Relaxed structures from a DFT study of the Ga vacancy at the Ga core of the 30° Shockley partial in GaAs (F-43m)

They can include metastable forms and reference structures, such as a clean host or a free molecule. Learned potentials proposed many of the starting structures, and made any amorphous part.

The defect in the dipole's cell (As288Ga287, net moment 1 μB), relaxed in r2SCAN:
575
Lattice="21.4436 -19.6645 0.9696 20.3312 19.6645 -0.8532 0 0 16.0337" pbc="T T T"
As 12.497 9.412 -0.352
Ga 28.732 10.222 -0.284
As 17.203 6.139 -0.174
Ga 26.467 6.944 -0.185
As 19.493 9.402 -0.162
As 26.432 9.395 -0.199
Ga 14.829 10.233 -0.239
Ga 21.81 10.213 -0.152
As 14.847 12.698 -0.232
Ga 17.18 13.505 -0.15
Ga 24.118 13.482 -0.152
Ga 17.272 3.688 -0.102
Ga 24.228 3.671 -0.067
As 24.162 6.125 -0.132
Ga 19.524 6.948 -0.138
As 21.808 12.668 -0.129
As 24.138 15.937 -0.085
As 17.239 15.964 -0.087
As 21.923 2.856 -0.046
Ga 19.57 16.79 -0.044
As 12.978 -0.45 0.15
As 19.745 -0.408 0.085
As 26.693 -0.414 0.108
Ga 15.226 0.42 0.067
Ga 22.051 0.405 0.074
As 17.571 -3.676 0.221
Ga 19.878 -2.859 0.193
Ga 12.994 -2.911 0.292
Ga 26.864 -2.862 0.265
As 29.296 -6.937 0.418
As 31.629 -3.587 0.412
Ga 10.735 -6.299 0.47
Ga 31.621 -6.063 0.513
As 10.763 -3.89 0.477
As 8.398 -7.006 0.596
Ga 6.102 -2.898 0.716
Ga 33.981 -2.818 0.814
As 6.14 -0.423 0.853
Ga 3.9 0.447 0.951
As 34.182 -0.359 1.143
As 41.17 -0.408 1.055
Ga 38.86 0.424 1.071
As 4.222 2.888 1.194
Ga 6.584 3.69 1.265
As 6.639 6.147 1.372
Ga 34.503 3.757 1.456
As 34.529 6.2 1.518
Ga 8.985 6.931 1.565
Ga 11.331 10.253 1.628
As 11.434 2.814 1.689
As 32.187 3.039 1.674
As 13.695 6.135 1.731
Ga 29.912 7.004 1.679
As 29.896 9.444 1.704
As 9.585 -0.616 1.765
Ga 13.751 3.68 1.809
As 27.627 6.142 1.815
Ga 16.023 6.955 1.812
As 16.003 9.412 1.78
Ga 18.329 10.223 1.837
Ga 25.277 10.207 1.814
As 25.266 12.658 1.836
As 18.445 2.863 1.929
As 25.391 2.861 1.948
Ga 20.758 3.676 1.946
Ga 27.687 3.685 1.861
As 20.689 6.129 1.877
Ga 23.002 6.94 1.871
As 22.967 9.394 1.85
As 18.339 12.681 1.856
Ga 20.66 13.495 1.883
Ga 23.024 16.781 1.945
As 20.707 15.952 1.952
As 16.294 -0.407 2.128
As 23.222 -0.417 2.095
As 30.048 -0.415 2.087
Ga 11.771 0.401 2.082
Ga 18.596 0.415 2.091
Ga 25.515 0.41 2.075
Ga 32.194 0.667 2.128
As 18.718 -16.782 2.169
Ga 21.034 -15.954 2.153
As 21.105 -13.498 2.241
As 21.05 -3.68 2.209
Ga 16.419 -2.86 2.227
Ga 23.362 -2.868 2.218
Ga 16.5 -12.66 2.296
Ga 23.426 -12.681 2.258
As 16.506 -10.21 2.331
As 23.452 -10.224 2.293
Ga 18.814 -9.398 2.29
Ga 25.777 -9.411 2.341
As 25.772 -6.954 2.321
As 18.794 -6.946 2.279
Ga 21.106 -6.133 2.268
As 14.125 -3.695 2.312
As 28.064 -3.676 2.314
Ga 14.162 -6.149 2.354
Ga 28.099 -6.134 2.395
Ga 9.56 -3.005 2.408
Ga 30.398 -2.842 2.367
As 30.452 -10.258 2.495
Ga 11.879 -9.428 2.466
As 11.867 -6.987 2.498
As 32.794 -6.937 2.547
Ga 7.239 -6.199 2.615
Ga 35.134 -6.148 2.739
As 7.254 -3.754 2.667
Ga 7.492 0.418 2.743
As 35.186 -3.688 2.798
Ga 37.539 -2.885 2.901
As 2.818 -0.418 2.953
Ga 0.528 0.427 2.991
As 37.771 -0.427 3.09
Ga 35.504 0.416 3.11
As 7.799 2.83 3.259
As 35.626 2.883 3.419
Ga 33.387 6.998 3.546
Ga 10.174 3.589 3.614
As 10.168 6.074 3.602
Ga 31.064 3.855 3.69
As 31.058 6.268 3.689
Ga 12.498 6.932 3.71
As 12.498 9.406 3.659
Ga 28.742 10.229 3.727
As 17.197 6.134 3.835
Ga 26.472 6.952 3.823
As 19.493 9.402 3.846
As 26.438 9.404 3.811
Ga 14.831 10.222 3.774
As 14.851 12.684 3.786
As 14.937 2.86 3.858
As 28.831 2.879 3.881
Ga 17.264 3.679 3.911
Ga 24.234 3.677 3.944
As 24.167 6.13 3.879
Ga 19.52 6.946 3.871
Ga 21.812 10.216 3.856
As 21.817 12.675 3.878
Ga 17.182 13.492 3.865
Ga 24.132 13.493 3.855
As 17.235 15.95 3.938
As 24.179 15.953 3.92
As 21.931 2.859 3.965
Ga 19.564 16.779 3.971
As 22.181 -16.778 4.149
As 19.782 -0.41 4.094
As 26.645 -0.421 4.12
Ga 15.07 0.417 4.1
Ga 22.078 0.409 4.09
Ga 28.917 0.416 4.083
Ga 17.593 -15.949 4.198
Ga 24.512 -15.949 4.172
As 17.586 -3.682 4.229
As 24.542 -3.687 4.245
Ga 19.889 -2.862 4.205
As 12.743 -0.428 4.205
As 17.644 -13.492 4.283
As 24.584 -13.495 4.265
Ga 19.955 -12.674 4.254
Ga 26.917 -12.684 4.335
As 19.97 -10.218 4.291
Ga 15.354 -9.404 4.347
Ga 22.287 -9.404 4.293
As 15.333 -6.956 4.343
As 22.272 -6.949 4.281
Ga 17.638 -6.134 4.286
Ga 24.593 -6.141 4.31
Ga 12.947 -2.877 4.304
Ga 26.863 -2.87 4.284
As 13.054 -10.232 4.435
As 26.952 -10.223 4.359
As 29.299 -6.939 4.426
As 31.655 -3.607 4.438
Ga 29.287 -9.411 4.472
Ga 10.675 -6.134 4.489
Ga 31.632 -6.09 4.521
As 10.642 -3.654 4.501
As 8.389 -6.987 4.608
Ga 6.17 -2.9 4.718
Ga 34.029 -2.873 4.805
As 6.407 -0.434 4.812
Ga 4.077 0.421 4.923
Ga 32.208 0.665 5.037
As 34.355 -0.425 5.12
As 41.155 -0.42 5.093
Ga 38.876 0.429 5.136
As 4.247 2.877 5.192
Ga 6.597 3.679 5.258
As 6.648 6.141 5.369
Ga 34.534 3.771 5.451
As 34.54 6.208 5.531
As 32.234 3.012 5.644
Ga 8.989 6.93 5.566
Ga 11.332 10.25 5.638
As 11.392 2.79 5.721
As 13.683 6.118 5.746
Ga 29.912 7.006 5.724
As 29.898 9.444 5.723
Ga 13.731 3.655 5.827
As 27.626 6.146 5.828
Ga 16.015 6.942 5.823
As 16.001 9.401 5.792
Ga 18.328 10.215 5.846
Ga 25.274 10.202 5.824
As 18.45 2.865 5.936
Ga 27.68 3.693 5.879
As 20.689 6.13 5.885
Ga 23.002 6.94 5.88
As 22.965 9.393 5.859
As 18.342 12.672 5.868
As 25.259 12.653 5.85
Ga 20.663 13.493 5.89
Ga 23.031 16.785 5.942
As 25.391 2.859 5.963
Ga 20.762 3.677 5.954
As 20.714 15.95 5.958
As 16.315 -0.413 6.078
As 23.229 -0.415 6.124
As 30.224 -0.366 6.063
Ga 18.609 0.415 6.07
Ga 25.527 0.408 6.121
As 18.724 -16.777 6.189
Ga 21.04 -15.947 6.167
As 21.055 -3.678 6.224
Ga 16.419 -2.865 6.221
Ga 23.369 -2.867 6.234
As 21.106 -13.492 6.252
Ga 16.514 -12.656 6.306
Ga 23.425 -12.67 6.268
As 16.509 -10.207 6.344
As 23.454 -10.215 6.301
Ga 18.819 -9.396 6.302
As 18.796 -6.943 6.294
As 25.781 -6.945 6.33
Ga 14.167 -6.154 6.348
Ga 21.109 -6.131 6.281
As 14.126 -3.701 6.29
As 28.081 -3.663 6.323
Ga 11.633 0.39 6.278
Ga 11.883 -9.438 6.441
Ga 25.781 -9.403 6.352
As 11.87 -6.996 6.438
Ga 28.111 -6.127 6.405
Ga 30.411 -2.817 6.368
As 30.453 -10.259 6.502
As 32.794 -6.94 6.563
Ga 7.232 -6.211 6.638
Ga 9.526 -3.002 6.626
As 7.228 -3.769 6.714
Ga 35.136 -6.155 6.755
As 35.185 -3.693 6.826
Ga 37.534 -2.881 6.922
As 2.863 -0.412 6.902
Ga 7.349 0.438 6.943
Ga 0.572 0.429 6.969
As 37.72 -0.416 7.125
Ga 35.447 0.474 7.183
As 9.518 -0.608 7.255
As 7.76 2.857 7.287
As 35.617 2.915 7.442
Ga 10.151 3.607 7.636
As 10.158 6.086 7.614
Ga 33.39 7.004 7.566
Ga 31.091 3.746 7.713
As 31.086 6.193 7.697
Ga 12.493 6.937 7.72
As 12.497 9.41 7.67
Ga 28.733 10.219 7.744
As 17.202 6.14 7.845
Ga 26.467 6.942 7.842
As 26.432 9.392 7.82
Ga 14.831 10.223 7.783
As 14.852 12.684 7.801
As 14.957 2.858 7.865
As 28.832 2.891 7.9
Ga 17.27 3.689 7.917
As 24.162 6.125 7.889
Ga 19.523 6.949 7.88
As 19.492 9.403 7.857
Ga 21.809 10.214 7.866
As 21.806 12.669 7.89
Ga 17.184 13.496 7.872
Ga 24.116 13.483 7.866
As 24.137 15.937 7.934
As 17.245 15.953 7.947
As 21.929 2.856 7.975
Ga 24.234 3.672 7.962
Ga 19.576 16.785 7.979
As 19.752 -0.406 8.11
As 26.751 -0.41 8.123
Ga 15.223 0.42 8.085
Ga 22.062 0.405 8.111
Ga 29.049 0.455 8.082
As 22.192 -16.777 8.156
Ga 24.522 -15.95 8.174
Ga 17.599 -15.946 8.218
As 17.572 -3.676 8.238
Ga 19.879 -2.858 8.213
As 12.976 -0.451 8.167
As 17.646 -13.49 8.298
As 24.589 -13.495 8.266
Ga 19.957 -12.672 8.267
Ga 26.924 -12.692 8.337
As 19.975 -10.216 8.301
Ga 22.292 -9.4 8.304
As 22.281 -6.944 8.29
Ga 17.628 -6.13 8.296
Ga 24.603 -6.132 8.32
As 24.561 -3.676 8.255
Ga 12.993 -2.912 8.309
Ga 26.888 -2.864 8.303
As 13.036 -10.211 8.446
As 26.954 -10.228 8.367
Ga 15.345 -9.401 8.359
As 15.32 -6.95 8.354
As 29.297 -6.938 8.439
As 31.641 -3.599 8.45
Ga 29.287 -9.412 8.481
Ga 10.734 -6.299 8.487
Ga 31.627 -6.084 8.535
As 10.761 -3.89 8.494
As 8.398 -7.009 8.617
Ga 6.101 -2.897 8.734
Ga 34.009 -2.872 8.831
As 6.137 -0.422 8.872
Ga 3.897 0.447 8.973
As 41.201 -0.414 9.087
Ga 38.908 0.429 9.141
As 34.315 -0.424 9.163
As 4.22 2.889 9.213
Ga 6.582 3.69 9.283
As 6.638 6.147 9.39
Ga 34.55 3.759 9.513
As 34.541 6.202 9.549
Ga 8.984 6.932 9.582
Ga 11.328 10.259 9.648
As 11.433 2.814 9.706
As 32.234 3.044 9.748
As 13.694 6.136 9.75
Ga 29.927 6.977 9.729
As 29.903 9.424 9.724
As 9.583 -0.615 9.781
Ga 32.274 0.652 9.782
Ga 13.75 3.68 9.826
As 27.634 6.138 9.838
Ga 16.022 6.955 9.832
As 16.002 9.412 9.804
Ga 25.276 10.206 9.832
As 18.445 2.864 9.946
Ga 27.697 3.684 9.932
As 20.688 6.13 9.895
Ga 23.001 6.941 9.891
As 22.966 9.395 9.867
Ga 18.328 10.223 9.857
As 18.337 12.68 9.882
As 25.266 12.658 9.852
Ga 20.658 13.495 9.903
As 25.404 2.855 9.971
Ga 20.758 3.677 9.964
As 20.705 15.951 9.977
Ga 23.022 16.78 9.965
As 16.291 -0.408 10.144
As 23.271 -0.41 10.117
Ga 11.768 0.401 10.099
Ga 18.593 0.415 10.109
Ga 25.589 0.406 10.129
As 18.726 -16.776 10.207
Ga 21.041 -15.95 10.177
As 21.059 -3.674 10.224
Ga 16.418 -2.861 10.243
Ga 23.374 -2.862 10.239
As 30.161 -0.391 10.179
As 21.109 -13.494 10.262
Ga 16.511 -12.656 10.322
Ga 23.429 -12.677 10.276
As 16.51 -10.207 10.349
As 23.456 -10.219 10.311
Ga 18.819 -9.394 10.308
As 18.799 -6.942 10.296
As 25.78 -6.946 10.34
Ga 21.112 -6.127 10.285
As 14.124 -3.697 10.328
As 28.085 -3.662 10.344
Ga 25.781 -9.405 10.36
Ga 14.162 -6.151 10.371
Ga 28.107 -6.124 10.419
Ga 9.559 -3.004 10.425
Ga 30.432 -2.848 10.428
As 30.451 -10.257 10.514
Ga 11.881 -9.433 10.484
As 11.866 -6.99 10.512
As 32.787 -6.93 10.579
Ga 7.238 -6.198 10.633
As 7.253 -3.753 10.684
Ga 35.129 -6.141 10.765
As 35.172 -3.688 10.847
Ga 7.491 0.419 10.761
Ga 37.524 -2.881 10.923
As 2.821 -0.418 10.979
Ga 0.532 0.427 11.03
As 37.749 -0.423 11.114
Ga 35.467 0.399 11.298
As 7.799 2.832 11.276
As 35.618 2.888 11.494
Ga 10.174 3.591 11.631
As 10.167 6.076 11.62
Ga 33.384 6.998 11.581
As 31.08 6.203 11.716
Ga 12.496 6.937 11.727
As 12.496 9.411 11.678
Ga 28.745 10.224 11.743
Ga 26.475 6.951 11.847
As 26.439 9.403 11.826
Ga 14.826 10.232 11.795
As 14.842 12.695 11.813
As 14.936 2.86 11.874
As 28.856 2.872 11.925
Ga 17.262 3.679 11.927
Ga 31.127 3.767 11.886
As 17.196 6.133 11.853
As 24.169 6.128 11.894
Ga 19.519 6.947 11.889
As 19.493 9.402 11.864
Ga 21.811 10.217 11.873
As 21.817 12.674 11.896
Ga 17.174 13.503 11.886
Ga 24.132 13.493 11.872
As 24.18 15.952 11.938
As 21.933 2.858 11.978
Ga 24.238 3.674 11.965
As 17.221 15.958 11.963
Ga 19.551 16.782 11.992
As 19.787 -0.41 12.104
Ga 15.067 0.416 12.116
Ga 22.087 0.408 12.098
As 22.181 -16.778 12.174
Ga 17.574 -15.947 12.235
Ga 24.511 -15.949 12.192
As 17.588 -3.681 12.244
Ga 19.891 -2.861 12.219
As 12.741 -0.429 12.221
As 26.773 -0.399 12.157
As 17.646 -13.489 12.31
As 24.584 -13.494 12.284
Ga 19.954 -12.671 12.276
As 19.972 -10.214 12.309
Ga 22.289 -9.399 12.311
As 22.277 -6.944 12.298
Ga 17.638 -6.133 12.302
Ga 24.599 -6.131 12.329
As 24.555 -3.676 12.261
Ga 12.946 -2.878 12.32
Ga 26.878 -2.852 12.319
Ga 29.104 0.428 12.292
Ga 26.916 -12.682 12.352
As 26.951 -10.222 12.377
Ga 15.354 -9.405 12.367
As 15.334 -6.956 12.359
As 29.298 -6.935 12.448
As 13.053 -10.232 12.45
Ga 29.284 -9.405 12.49
Ga 10.676 -6.135 12.504
Ga 31.619 -6.048 12.546
As 10.642 -3.655 12.517
As 31.658 -3.579 12.495
As 8.39 -6.991 12.622
Ga 6.17 -2.898 12.736
Ga 34.029 -2.692 12.815
As 6.411 -0.434 12.831
Ga 4.081 0.421 12.945
As 33.915 -0.248 13.025
As 41.131 -0.418 13.119
Ga 38.836 0.417 13.174
As 4.248 2.877 13.211
Ga 6.598 3.681 13.276
As 6.649 6.142 13.386
Ga 34.382 3.77 13.501
As 34.532 6.209 13.558
Ga 8.989 6.934 13.583
As 32.241 2.681 13.702
As 11.393 2.791 13.737
Ga 29.926 6.994 13.735
As 29.9 9.436 13.733
Ga 11.33 10.265 13.654
Ga 13.731 3.656 13.844
As 13.683 6.119 13.761
As 27.632 6.144 13.843
Ga 16.015 6.944 13.84
As 16 9.404 13.808
Ga 25.275 10.203 13.839
As 18.449 2.864 13.95
Ga 27.688 3.687 13.914
As 20.69 6.129 13.9
Ga 23.003 6.939 13.894
As 22.966 9.392 13.874
Ga 18.327 10.218 13.863
As 18.34 12.675 13.884
As 25.261 12.653 13.865
Ga 20.661 13.494 13.906
As 25.393 2.855 13.977
Ga 20.761 3.677 13.967
As 20.712 15.95 13.973
Ga 23.029 16.785 13.958
As 16.315 -0.413 14.09
As 23.233 -0.415 14.125
Ga 18.609 0.415 14.078
Ga 25.537 0.4 14.112
As 18.715 -16.784 14.215
Ga 21.028 -15.951 14.189
As 21.053 -3.678 14.238
Ga 16.42 -2.865 14.236
Ga 23.367 -2.866 14.245
As 30.503 -0.247 14.21
As 21.102 -13.495 14.271
Ga 16.499 -12.657 14.328
Ga 23.42 -12.673 14.286
As 23.451 -10.218 14.319
Ga 18.815 -9.394 14.319
As 18.795 -6.942 14.31
As 25.776 -6.948 14.348
Ga 21.108 -6.13 14.296
As 14.127 -3.701 14.306
As 28.083 -3.663 14.343
Ga 11.635 0.39 14.295
As 16.508 -10.206 14.363
Ga 25.776 -9.405 14.369
Ga 14.167 -6.154 14.364
Ga 28.102 -6.117 14.422
Ga 30.37 -2.678 14.386
As 30.453 -10.255 14.518
Ga 11.882 -9.436 14.456
As 11.87 -6.995 14.453
As 32.786 -6.926 14.577
Ga 9.528 -3.002 14.642
Ga 7.233 -6.21 14.651
As 7.229 -3.769 14.729
Ga 35.115 -6.104 14.767
As 35.152 -3.639 14.829
Ga 37.499 -2.849 14.935
As 2.859 -0.412 14.919
Ga 0.565 0.425 14.983
Ga 7.353 0.439 14.96
Ga 35.221 0.463 15.042
As 37.578 -0.384 15.125
As 9.521 -0.609 15.273
As 7.762 2.858 15.303
As 35.576 2.902 15.438
Ga 31.125 3.724 15.589
As 10.159 6.087 15.63
Ga 33.367 7.013 15.573
Ga 10.153 3.609 15.653
As 31.076 6.182 15.716
Ga 12.494 6.939 15.735
As 14.958 2.858 15.881
As 28.845 2.87 15.908
Ga 28.994 0.398 15.967
As 22.192 -16.78 16.171
Ga 17.552 -15.958 16.228
Ga 24.521 -15.951 16.19
As 17.636 -13.498 16.313
As 24.588 -13.496 16.283
Ga 19.945 -12.678 16.283
As 19.969 -10.221 16.317
Ga 22.285 -9.405 16.32
As 22.274 -6.951 16.307
Ga 17.626 -6.129 16.312
Ga 24.593 -6.139 16.335
As 24.544 -3.686 16.271
Ga 26.923 -12.692 16.354
As 26.953 -10.229 16.382
Ga 15.342 -9.399 16.374
As 15.319 -6.948 16.371
As 13.032 -10.203 16.464
Ga 29.285 -9.409 16.496
